Relaxed structures: amorphous SiO2/HfO2 with an oxide layer of 50% Ge and 50% Sn

Each slab has the added oxide between SiO2 below and HfO2 above. Learned potentials melted, quenched and relaxed it. DFT then relaxed only its middle, for up to 12 steps.

A slab (Ge4Hf24O112Si24Sn4), relaxed in r2SCAN:
168
Lattice="10.5 0 0 0 10.5 0 0 0 29" pbc="T T F"
O 3.696 0.195 5.155
O 1.957 2.213 5.193
O 0.95 10.071 5.242
O 6.264 9.827 5.355
O 7.103 7.134 5.529
O 8.821 9.131 5.538
Si 2.177 0.62 5.615
O 6.562 4.452 5.623
O 9.173 5.46 5.619
O 1.336 4.87 5.709
O 0.394 7.495 5.87
Si 5.102 0.3 6.012
O 3.919 3.954 5.968
Si 7.304 8.705 5.983
Si 10.387 9.056 6.026
O 5.554 1.892 6.131
Si 2.313 3.588 6.059
Si 7.601 5.665 6.066
Si 0.138 5.901 6.22
Si 5.445 3.518 6.426
O 2.238 0.575 7.224
O 4.855 10.169 7.496
O 2.057 3.175 7.607
O 6.982 8.707 7.597
O 10.259 9.547 7.569
O 7.612 5.646 7.688
O 0.058 5.784 7.834
O 5.776 3.847 8.015
Si 1.889 1.726 8.291
O 4.657 7.613 8.401
Si 5.565 8.991 8.361
O 0.335 1.472 8.688
Si 6.919 4.729 8.819
O 2.358 5.707 8.857
Si 10.296 10.442 8.897
O 8.144 3.728 9.245
Si 0.751 5.512 9.245
O 2.937 1.497 9.439
O 8.827 0.13 9.556
O 0.239 4.096 9.858
Si 3.968 7.462 9.928
O 5.75 9.518 9.921
O 3.138 6.024 10.047
O 0.679 9.617 9.966
O 6.333 5.207 10.236
O 3.081 8.809 10.205
O 4.822 3.164 10.348
O 0.368 6.629 10.329
Si 9.229 3.782 10.441
Si 3.654 2.134 10.705
Si 8.622 0.81 11.008
O 9.246 2.292 11.088
Si 1.79 9.267 11.073
O 4.947 7.324 11.205
O 4.409 0.878 11.335
Si 5.696 4.11 11.294
Si 5.658 10.382 11.325
O 7.087 0.638 11.412
O 2.518 2.89 11.522
O 8.88 4.898 11.529
Si 0.456 6.833 11.931
O 1.808 0.071 12.081
O 1.515 8.039 12.101
O 9.492 0.042 12.168
O 6.721 3.209 12.182
O 4.748 4.955 12.277
O 9.558 7.377 12.528
Si 5.122 6.509 12.609
O 0.815 5.457 12.771
O 5.413 9.791 12.844
Sn 1.683 3.72 13.012
Ge 0.444 0.568 13.065
O 6.668 6.531 13.114
Hf 8.484 5.769 13.286
O 0.566 2.209 13.597
O 4.016 6.968 13.641
Ge 7.194 2.995 13.9
Sn 8.527 9.012 13.972
O 4.219 1.496 14.228
O 8.573 3.983 14.154
Si 4.595 10.38 14.183
O 2.936 4.032 14.422
O 3.221 9.522 14.354
O 10.371 10.203 14.503
O 7.487 1.474 14.718
O 5.858 3.768 14.703
Ge 3.273 7.853 14.928
Ge 4.284 3.11 15.011
O 9.309 6.51 15.033
O 1.713 7.144 15.149
O 5.551 10.095 15.441
Sn 0.382 6.08 16.093
O 4.436 7.78 16.208
O 8.363 9.457 16.263
Hf 6.899 0.595 16.435
Hf 10.251 10.462 16.576
O 4.171 3.564 16.675
O 0.898 4.301 16.683
O 1.405 9.485 16.74
O 0.311 1.521 17.743
O 5.848 1.832 17.726
O 8.337 0.849 17.89
O 10.435 6.942 17.855
O 3.195 1.845 18.068
O 2.875 6.982 18.082
O 6.668 7.095 18.109
Hf 4.779 8.03 18.075
Si 4.625 3.012 18.181
Hf 1.538 3.155 18.205
O 6.231 9.687 18.266
O 9.979 9.41 18.356
Hf 1.487 8.554 18.488
Hf 8.04 8.702 18.463
O 5.749 4.113 18.837
O 3.482 9.429 18.806
O 3.357 3.97 18.994
O 8.486 4.793 19.26
Hf 6.798 0.991 19.522
O 1.078 4.707 19.476
Hf 6.722 5.636 19.527
Hf 9.933 0.691 19.58
Hf 9.994 5.938 19.616
Hf 2.968 0.671 19.67
Sn 2.894 5.792 19.674
O 4.76 6.837 19.937
O 1.255 10.051 19.851
O 1.289 2.039 20.048
O 8.402 7.304 20.027
O 8.161 9.974 20.015
O 4.843 1.71 20.07
O 8.382 2.05 20.145
O 1.305 7.211 20.154
O 3.058 0.769 21.73
O 6.563 0.769 21.73
O 10.061 0.769 21.731
O 3.066 6.02 21.73
O 6.567 6.019 21.726
O 10.063 6.018 21.729
O 3.066 3.297 21.93
O 6.568 3.298 21.927
O 10.066 3.297 21.928
O 3.065 8.548 21.924
O 6.564 8.547 21.921
O 10.066 8.547 21.924
Hf 1.315 2.185 22.215
Hf 4.818 2.187 22.214
Hf 8.316 2.184 22.216
Hf 1.315 7.436 22.211
Hf 4.814 7.435 22.209
Hf 8.315 7.435 22.209
Hf 3.067 4.771 23.316
Hf 6.568 4.774 23.314
Hf 10.066 4.771 23.316
Hf 3.064 10.023 23.314
Hf 6.564 10.02 23.313
Hf 10.063 10.021 23.314
O 1.312 0.817 23.688
O 4.812 0.818 23.686
O 8.313 0.818 23.691
O 1.315 3.625 23.744
O 4.819 3.627 23.741
O 8.316 3.628 23.741
O 1.316 6.066 23.684
O 4.818 6.067 23.683
O 8.315 6.07 23.687
O 1.314 8.876 23.736
O 4.815 8.875 23.737
O 8.312 8.877 23.733

A slab (Ge4Hf24O112Si24Sn4), relaxed in r2SCAN:
168
Lattice="10.5 0 0 0 10.5 0 0 0 29" pbc="T T F"
O 8.274 3.358 5.092
O 6.327 1.685 5.173
O 5.627 4.313 5.407
O 10.084 5.055 5.501
O 4.597 10.316 5.533
O 1.891 0.118 5.632
Si 6.782 3.162 5.664
O 0.167 2.249 5.806
Si 9.652 3.538 5.948
O 9.786 10.264 5.933
O 1.067 7.062 5.954
O 9.02 7.674 5.973
O 7.184 9.766 6.035
Si 5.993 0.391 6.101
O 3.303 5.57 6.248
O 3.271 8.268 6.173
Si 0.534 0.724 6.335
Si 10.114 6.482 6.311
Si 3.222 9.884 6.253
Si 8.67 9.215 6.464
Si 4.653 4.762 6.673
Si 2.508 6.942 6.665
O 6.888 3.154 7.292
O 4.352 3.371 7.509
O 9.363 3.619 7.531
O 5.704 0.952 7.625
O 5.41 5.811 7.639
O 3.261 10.345 7.805
O 9.987 6.098 7.903
O 0.81 0.624 7.965
Si 5.638 2.513 8.098
O 8.748 9.251 8.085
O 2.224 7.022 8.258
Si 9.175 4.836 8.57
O 6.569 7.898 8.583
O 7.698 5.417 8.834
Si 6.348 6.304 8.839
Si 2.168 0.381 8.855
Si 7.796 8.754 9.279
O 2.343 1.685 9.75
O 5.719 2.766 9.672
Si 2.219 7.812 9.687
O 1.841 9.416 9.666
O 9.993 4.562 9.923
O 7.326 10.101 10.001
O 5.659 6.104 10.286
O 3.639 7.736 10.448
O 8.532 7.754 10.371
O 1.137 6.816 10.471
Si 0.611 5.291 10.852
O 1.748 4.138 11.001
Si 2.244 2.567 11.138
Si 5.385 2.52 11.242
Si 4.668 6.848 11.342
Si 7.387 0.334 11.441
O 3.799 2.571 11.543
O 5.94 1.03 11.58
O 8.676 1.305 11.562
O 1.206 1.817 12.131
Sn 9.423 7.462 12.09
O 6.162 3.57 12.209
O 10.245 5.682 12.201
O 3.889 5.777 12.221
O 5.586 7.845 12.27
O 7.549 9.608 12.515
Sn 9.937 1.886 12.97
Si 6.638 8.504 13.284
O 7.896 7.335 13.564
Ge 5.771 3.332 13.933
O 9.602 3.53 13.896
O 4.074 3.631 14.04
O 2.33 7.31 13.961
Sn 3.265 5.512 14.08
O 6.583 1.774 14.176
O 9.267 0.711 14.424
O 6.118 9.042 14.665
O 9.683 5.981 14.992
O 1.186 9.746 14.954
O 6.466 4.335 15.208
Si 8.613 7.141 15.165
Ge 7.895 1.411 15.27
O 1.875 4.709 15.252
Ge 2.283 8.359 15.326
O 9.214 8.643 15.349
O 4.487 6.245 15.466
Sn 9.772 4.14 15.827
Si 0.034 9.302 16.048
O 3.703 8.829 16.137
O 4.543 0.933 16.231
O 7.499 6.805 16.22
O 8.348 2.728 16.347
Ge 5.261 4.979 16.347
Hf 5.446 9.68 16.435
O 0.791 2.977 16.53
O 0.897 7.889 16.468
O 7.317 0.368 16.565
O 3.944 3.767 16.717
Si 2.206 3.963 16.703
O 10.338 10.351 17.259
O 9.577 5.078 17.704
O 1.99 5.178 17.796
Hf 4.223 1.807 17.93
O 5.958 5.452 17.876
O 6.219 8.357 17.948
O 2.403 2.822 18.136
O 6.014 2.876 18.097
Hf 7.571 6.785 18.237
O 9.401 7.779 18.234
Hf 7.574 1.611 18.314
Hf 0.822 1.443 18.406
Hf 0.719 6.715 18.382
O 2.39 7.77 18.427
O 2.725 0.376 18.515
O 9.462 2.311 18.546
O 5.551 0.363 18.576
O 7.925 -0.001 19.492
Hf 9.448 4.057 19.638
Hf 2.447 4.223 19.732
Hf 5.887 4.201 19.673
O 7.737 5.288 19.669
Hf 2.382 9.243 19.664
Hf 9.476 9.237 19.692
Hf 6.068 9.317 19.711
O 0.54 10.499 19.802
O 4.15 5.231 19.878
O 0.611 5.308 19.909
O 4.199 2.747 20.084
O 0.81 2.754 20.123
O 7.585 2.784 20.14
O 7.648 7.988 20.129
O 0.633 7.978 20.165
O 4.244 8.576 20.168
O 2.438 3.951 21.804
O 5.939 3.955 21.805
O 9.43 3.956 21.806
O 2.437 9.2 21.799
O 5.939 9.204 21.801
O 9.429 9.204 21.8
O 2.441 1.425 21.995
O 5.942 1.427 22
O 9.44 1.428 21.998
O 2.44 6.674 21.997
O 5.94 6.676 22.001
O 9.439 6.677 21.999
Hf 0.691 2.54 22.287
Hf 4.191 2.54 22.286
Hf 7.69 2.545 22.289
Hf 0.691 7.788 22.282
Hf 4.192 7.789 22.284
Hf 7.69 7.794 22.287
Hf 2.44 5.203 23.387
Hf 5.941 5.204 23.39
Hf 9.439 5.205 23.39
Hf 2.441 10.453 23.382
Hf 5.941 10.454 23.386
Hf 9.439 10.455 23.385
O 0.692 1.1 23.811
O 4.19 1.099 23.812
O 7.691 1.102 23.813
O 0.689 3.909 23.758
O 4.19 3.909 23.76
O 7.688 3.911 23.768
O 0.691 6.351 23.812
O 4.19 6.351 23.814
O 7.691 6.353 23.815
O 0.688 9.159 23.752
O 4.189 9.158 23.755
O 7.688 9.16 23.762

A slab (Ge4Hf24O112Si24Sn4), relaxed in r2SCAN:
168
Lattice="10.5 0 0 0 10.5 0 0 0 30" pbc="T T F"
O 10.432 10.447 5.437
O 2.629 0.649 5.537
O 0.204 5.222 5.535
O 7.85 9.579 5.56
O 0.784 2.546 5.715
O 2.8 4.302 5.654
O 8.093 5.905 5.726
O 5.471 4.987 5.766
O 6.049 7.687 5.919
O 9.876 7.841 5.888
O 5.212 10.276 5.934
Si 1.084 0.961 6.018
Si 1.238 4.073 6.116
Si 9.383 9.387 6.13
O 4.524 2.376 6.25
Si 6.55 6.152 6.233
Si 9.622 6.257 6.235
Si 4.257 4.004 6.349
Si 6.425 9.243 6.317
Si 4.026 0.804 6.406
O 1.032 0.646 7.606
O 1.184 4.244 7.728
O 9.28 9.691 7.735
O 6.723 6.075 7.827
O 3.598 0.367 7.939
O 4.113 4.438 7.907
O 9.85 6.064 7.854
O 6.734 9.429 7.92
Si 2.177 0.593 8.728
Si 0.467 5.274 8.748
Si 8.024 10.09 8.683
O 7.815 1.216 8.774
O 1.432 6.615 9.027
O 5.628 2.714 9.053
O 1.911 9.5 9.218
Si 4.634 3.942 9.313
Si 6.395 6.303 9.407
Si 6.933 2.089 9.823
Si 1.542 8.047 9.848
O 1.841 1.569 9.924
O 5.37 5.18 10.041
O 5.708 7.663 9.973
O 3.366 3.547 10.141
O 0.314 4.449 10.157
O 7.761 5.889 10.173
O 8.378 9.643 10.168
O 7.859 3.294 10.425
O 0.07 8.163 10.551
O 6.351 1.146 11.029
Si 2.71 2.385 11.016
O 2.661 7.768 10.951
Si 7.971 4.689 11.231
Si 9.343 8.916 11.228
Sn 4.478 7.659 11.554
O 3.702 1.273 11.665
Si 0.39 4.064 11.792
O 9.405 5.152 11.95
O 8.343 7.833 11.882
O 1.819 3.243 12.021
Si 5.232 1.613 12.131
O 5.19 3.206 12.08
O 9.975 2.848 12.442
O 3.743 5.939 12.438
O 9.845 9.908 12.412
O 7.223 4.681 12.659
O 4.438 9.206 12.766
O 6.039 6.969 12.871
Sn 5.334 4.9 13.01
O 1.863 9.605 13.05
O 0.813 5.196 13.125
Si 7.444 7.729 13.188
O 5.583 1.057 13.6
Si 0.386 9.737 13.676
Ge 9.555 5.485 13.775
O 7.209 9.15 13.866
Si 3.226 9.261 13.853
Hf 2.505 5.901 14.185
O 8.407 6.811 14.18
Hf 9.786 2.149 14.268
O 4.006 4.41 14.404
O 2.997 7.731 14.395
Ge 6.794 0.196 14.517
O 0.391 0.587 14.53
O 8.1 1.293 14.623
O 0.033 8.442 14.575
O 8.956 4.121 14.747
O 3.487 10.297 15.069
O 0.015 5.9 15.4
O 0.319 2.937 15.911
O 5.651 5.644 16.053
Sn 9.481 7.649 16.056
O 6.083 10.497 16.093
O 2.646 5.586 16.179
Sn 4.241 4.212 16.42
Ge 9.904 4.428 16.386
O 3.008 2.625 16.482
Hf 4.182 0.849 16.573
O 8.195 8.987 16.575
O 5.562 2.59 16.758
O 8.233 6.152 16.758
Si 6.702 6.044 17.225
O 2.196 8.231 17.315
O 8.838 3.718 17.609
Hf 1.337 2.332 17.727
O 0.023 7.253 17.744
O 0.641 4.579 17.82
O 2.567 0.725 17.94
O 10.425 0.983 17.901
Hf 6.826 9.543 17.859
Hf 2.036 6.332 18.018
O 6.22 7.437 18.005
O 4.675 9.931 18.007
Hf 7.12 2.707 18.175
O 6.477 4.762 18.24
O 7.643 0.796 18.367
O 3.56 4.719 18.391
Hf 2.732 9.369 18.695
O 3.641 7.468 19.204
O 8.776 9.258 19.384
Hf 9.442 0.702 19.504
O 5.751 2.678 19.595
Hf 9.881 4.254 19.57
Hf 9.929 7.647 19.606
Hf 5.026 4.428 19.685
Ge 5.309 7.649 19.723
O 8.67 2.614 19.818
O 0.983 2.72 19.788
O 8.901 5.973 19.82
O 1.074 6.145 19.91
O 6.2 9.164 19.943
O 1.048 9.36 19.965
O 6.083 6.146 20.243
O 4.851 7.892 21.535
O 10.121 0.707 21.629
O 10.248 4.293 21.652
O 4.871 4.48 21.669
O 10.19 7.756 21.721
O 5.006 0.849 21.819
O 2.272 4.353 21.822
O 2.195 7.815 21.762
O 2.212 0.697 21.908
Hf 1.372 2.56 22.049
O 7.467 4.053 22.111
Hf 1.165 6.015 22.068
Hf 1.083 9.511 22.132
Hf 6.198 9.51 22.055
Hf 6.408 5.88 22.239
O 7.443 7.905 22.282
O 7.517 0.421 22.707
Hf 6.319 2.358 23.197
Hf 3.682 7.788 23.177
Hf 9.046 4.239 23.295
Hf 3.801 4.489 23.331
Hf 9.104 7.58 23.333
Hf 3.734 0.602 23.429
Hf 9.279 0.901 23.428
O 2.958 2.565 23.5
O 0.042 2.564 23.575
O 10.351 5.991 23.637
O 5.03 6.317 23.613
O 4.977 9.325 23.625
O 2.538 6.106 23.666
O 2.427 9.448 23.738
O 7.911 5.931 23.756
O 9.95 9.476 23.781
O 8.129 2.511 24.137
O 5.49 3.844 24.117
O 5.259 1.292 24.437

A slab (Ge4Hf24O112Si24Sn4), relaxed in r2SCAN:
168
Lattice="10.5 0 0 0 10.5 0 0 0 29" pbc="T T F"
O 8.019 7.15 5.141
O 6.321 9.27 5.246
O 5.318 6.712 5.393
O 4.869 4.063 5.534
O 8.17 0.663 5.596
Si 6.573 7.713 5.719
O 5.598 1.404 5.768
O 0.346 6.641 5.788
O 3.066 2.214 5.946
Si 6.651 0.181 6.033
O 2.818 5.676 6.04
Si 4.449 5.534 6.133
O 0.367 1.914 6.184
Si 9.285 6.987 6.179
Si 4.62 2.615 6.266
O 8.524 3.012 6.365
Si 9.27 1.555 6.461
O 1.88 10.378 6.511
Si 1.857 1.486 6.743
Si 1.638 6.504 6.79
O 9.398 8.479 6.832
O 8.886 5.684 7.062
O 2.342 7.92 7.11
O 6.735 7.722 7.339
Si 8.494 4.187 7.478
O 6.513 10.289 7.631
O 4.791 5.529 7.729
Si 1.972 9.331 7.745
O 9.37 0.597 7.785
O 4.869 2.918 7.867
Si 9.541 9.507 8.088
O 7.057 4.287 8.178
O 2.27 1.735 8.331
O 1.124 5.967 8.257
Si 6.81 8.898 8.449
O 9.59 3.572 8.506
Si 5.484 4.293 8.523
O 0.569 9.319 8.581
O 3.149 9.835 8.737
O 8.321 9.059 9.069
Si 2.898 0.76 9.486
O 5.741 8.775 9.619
Si 0.699 5.989 9.787
O 9.723 6.643 9.902
Si 9.82 3.569 10.123
O 5.151 4.304 10.136
O 4.264 1.111 10.292
O 0.667 4.463 10.335
O 6.892 6.56 10.255
O 1.719 0.663 10.569
O 1.772 6.837 10.627
O 10.05 2.124 10.794
O 4.35 6.976 10.824
Si 5.801 7.644 10.759
O 8.561 4.308 10.866
Ge 8.421 6.062 10.92
Si 0.799 1.46 11.615
Si 3.004 6.67 11.619
Si 4.806 4.275 11.733
Si 4.601 1.161 11.893
O 3.262 5.036 12.01
O 4.64 2.751 12.249
O 6.088 8.338 12.168
O 8.362 9.848 12.313
O 5.974 0.436 12.358
O 1.61 2.595 12.401
O 8.459 6.804 12.456
O 0.324 0.271 12.615
O 3.374 0.472 12.696
O 5.778 5.031 12.774
Si 6.829 9.615 12.836
O 2.783 7.613 12.902
O 0.532 5.5 13.007
Si 9.59 10.036 13.362
Sn 1.842 4.164 13.503
Sn 2.846 9.414 13.665
O 10.216 8.546 13.845
Sn 9.631 6.459 13.982
O 6.996 9.236 14.39
O 9.129 0.386 14.656
O 4.465 9.239 14.725
O 3.401 4.598 14.809
Hf 6.218 5.234 14.754
O 8.121 5.562 14.898
O 1.65 9.784 15.163
O 1.199 3.535 15.315
O 0.148 6.778 15.711
Ge 0.531 8.557 15.681
O 5.95 3.71 15.847
O 5.71 6.827 15.957
Ge 4.441 8.07 15.973
Hf 7.816 10.129 15.958
Si 2.569 3.949 16.084
O 2.875 7.335 16.085
O 6.314 0.855 16.192
O 9.402 8.833 16.301
O 3.309 2.575 16.67
Sn 5.352 2.243 17.058
O 2.374 4.765 17.471
O 0.943 8.398 17.533
O 4.803 8.695 17.594
Hf 9.416 7.318 17.696
O 7.5 8.536 17.681
O 8.465 0.406 17.837
Hf 2.355 6.858 17.978
O 0.709 0.452 18.061
O 7.875 5.937 18.067
O 4.205 0.821 18.155
O 0.461 6.109 18.334
O 4.329 6.166 18.253
Hf 6.121 7.07 18.276
Hf 2.357 1.678 18.391
O 0.458 2.797 18.462
Ge 9.653 1.527 18.55
O 5.656 3.415 18.656
O 8.429 2.777 18.823
O 2.666 8.411 19.374
O 9.541 8.421 19.398
Hf 0.88 9.449 19.424
Hf 4.423 9.716 19.419
Hf 7.749 9.7 19.447
Hf 7.753 4.435 19.482
Hf 0.882 4.507 19.475
Hf 4.235 4.575 19.508
O 2.726 3.169 19.619
O 6.065 8.366 19.784
O 2.504 0.352 19.967
O 6.137 0.368 19.951
O 9.591 0.469 20.031
O 6.066 5.599 19.997
O 2.491 5.712 19.984
O 9.525 5.152 20.066
O 0.809 4.434 21.63
O 4.304 4.436 21.633
O 7.813 4.438 21.632
O 0.804 9.685 21.625
O 4.314 9.686 21.626
O 7.808 9.688 21.625
O 0.813 1.713 21.813
O 4.307 1.714 21.818
O 7.81 1.713 21.819
O 0.81 6.96 21.823
O 4.309 6.962 21.82
O 7.807 6.962 21.821
Hf 2.559 0.596 22.104
Hf 6.058 0.597 22.107
Hf 9.56 0.594 22.105
Hf 2.559 5.843 22.115
Hf 6.058 5.846 22.112
Hf 9.558 5.843 22.115
Hf 0.811 3.178 23.211
Hf 4.308 3.179 23.213
Hf 7.812 3.179 23.212
Hf 0.809 8.429 23.21
Hf 4.31 8.431 23.209
Hf 7.809 8.433 23.21
O 2.558 2.026 23.638
O 6.058 2.032 23.634
O 9.562 2.029 23.632
O 2.554 4.469 23.589
O 6.059 4.472 23.583
O 9.563 4.472 23.589
O 2.561 7.28 23.641
O 6.057 7.283 23.638
O 9.557 7.282 23.638
O 2.556 9.72 23.572
O 6.061 9.725 23.581
O 9.558 9.723 23.58

A slab (Ge4Hf24O112Si24Sn4), relaxed in r2SCAN:
168
Lattice="10.5 0 0 0 10.5 0 0 0 29" pbc="T T F"
O 5.676 0.878 5.001
O 5.989 3.707 5.133
O 4.788 8.552 5.217
O 7.83 5.786 5.409
O 5.156 6.067 5.763
Si 5.198 10.013 5.82
Si 5.959 2.256 5.883
Si 6.423 5.077 5.909
O -0.001 6.681 5.856
O 2.629 6.923 5.895
Si 4.192 7.309 6.123
O 2.158 2.069 6.277
O 1.403 4.589 6.272
Si 8.938 6.659 6.263
O 8.448 8.192 6.256
O 8.978 0.225 6.491
O 7.445 2.252 6.506
O 3.774 10.405 6.489
Si 1.363 6.176 6.596
O 10.113 2.678 6.799
O 6.44 9.789 6.841
O 4.737 2.256 6.983
Si 1.163 3.161 6.959
Si 8.029 9.513 7.049
Si 3.377 1.341 7.073
Si 8.837 1.728 7.104
O 6.666 4.734 7.503
O 4.245 7.67 7.721
O 8.926 6.031 7.774
O 1.363 6.406 8.223
O 6.693 7.176 8.344
O 1.645 3.34 8.515
Si 7.486 5.762 8.457
O 2.813 1.052 8.57
O 8.643 1.626 8.711
O 8.263 9.516 8.659
Si 5.213 7.354 8.961
Si 2.296 2.26 9.543
Si 8.419 0.312 9.611
O 7.774 5.034 9.847
Si 1.199 6.918 9.75
O 5.04 5.964 9.88
O 0.084 8.059 10.117
O 4.967 8.528 10.063
O 3.653 2.814 10.225
O 0.734 5.499 10.381
O 2.578 7.55 10.354
O 9.714 0.038 10.516
O 7.105 0.627 10.493
O 1.331 1.908 10.805
Si 3.829 8.181 11.19
Si 10.242 9.192 11.244
Si 7.817 4.619 11.402
Si 5.122 5.722 11.514
O 7.582 3.023 11.56
Si 6.918 1.556 11.803
Si 4.124 2.856 11.756
Si 0.285 5.242 11.897
O 5.331 1.828 12.048
O 4.378 4.403 12.034
O 9.194 5.102 12.049
O 6.64 5.528 12.084
O 0.997 9.63 12.128
O 4.405 7.005 12.17
O 9.032 8.718 12.223
O 3.583 9.438 12.168
Si 1.295 2.362 12.39
O 0.99 3.935 12.482
O 0.888 6.551 12.625
O 2.957 2.33 12.807
O 7.478 0.65 13.029
O 0.322 1.523 13.316
Ge 2.248 9.578 13.313
Ge 8.043 9.533 13.415
O 6.85 8.34 13.717
O 8.565 3.007 14.244
Ge 1.37 6.64 14.284
O 2.47 0.374 14.442
O 1.989 8.268 14.434
O 5.445 2.877 14.696
Sn 4.072 1.495 14.83
O 2.583 5.527 14.815
O 9.013 9.989 14.85
Sn 9.843 1.718 15.094
O 10.486 6.097 15.128
Hf 6.771 6.969 15.136
O 5.156 5.849 15.223
O 4.939 10.277 15.246
Sn 7.162 3.388 15.591
O 7.819 5.343 15.823
O 0.812 2.623 16.115
Ge 3.669 5.995 16.101
O 8.451 7.88 16.139
O 0.079 0.198 16.413
Si 9.551 9.342 16.377
O 8.322 1.991 16.588
O 5.912 7.951 16.598
O 3.545 1.864 16.749
Hf 9.592 6.217 16.828
O 3.213 7.578 16.786
Hf 4.315 9.338 16.799
O 0.191 8.218 16.903
Hf 1.47 1.507 17.522
O 3.488 4.915 17.459
O 6.337 3.312 17.564
O 8.665 9.698 17.787
O 2.53 9.944 17.77
O 9.281 4.416 17.935
O 5.811 9.868 18.035
Hf 4.373 3.152 18.213
Sn 7.208 8.27 18.201
O 0.706 6.177 18.348
Hf 1.597 8.212 18.41
Hf 8.238 2.721 18.476
O 2.251 3.003 18.669
O 8.683 6.961 18.664
O 10.104 1.541 18.802
O 6.026 6.836 18.982
Hf 2.138 4.952 19.32
O 2.886 6.938 19.445
O 4.634 1.717 19.503
O 7.562 1.209 19.632
Hf 9.322 5.367 19.733
Hf 9.289 10.432 19.657
Hf 5.742 0.194 19.821
O 0.427 9.158 19.843
O 4.104 4.566 20.006
O 7.875 4.048 20.113
O 7.543 9.212 20.139
O 0.481 4.322 20.253
Hf 4.727 6.781 20.275
O 4.461 8.956 20.251
O 2.325 0.09 21.832
O 5.825 0.093 21.833
O 9.318 0.095 21.833
O 2.326 5.34 21.831
O 5.823 5.343 21.831
O 9.317 5.344 21.832
O 2.33 2.814 22.023
O 5.83 2.816 22.029
O 9.329 2.818 22.029
O 2.33 8.064 22.024
O 5.83 8.067 22.029
O 9.328 8.069 22.029
Hf 0.579 3.93 22.315
Hf 4.079 3.931 22.316
Hf 7.578 3.934 22.318
Hf 0.58 9.18 22.316
Hf 4.081 9.181 22.317
Hf 7.578 9.184 22.32
Hf 2.33 1.345 23.416
Hf 5.829 1.346 23.419
Hf 9.328 1.348 23.418
Hf 2.33 6.594 23.414
Hf 5.83 6.594 23.417
Hf 9.328 6.597 23.417
O 0.576 0.051 23.785
O 4.08 0.051 23.788
O 7.575 0.054 23.793
O 0.582 2.492 23.842
O 4.077 2.493 23.843
O 7.58 2.496 23.844
O 0.576 5.301 23.784
O 4.079 5.3 23.787
O 7.574 5.304 23.79
O 0.582 7.742 23.841
O 4.079 7.742 23.843
O 7.581 7.745 23.845
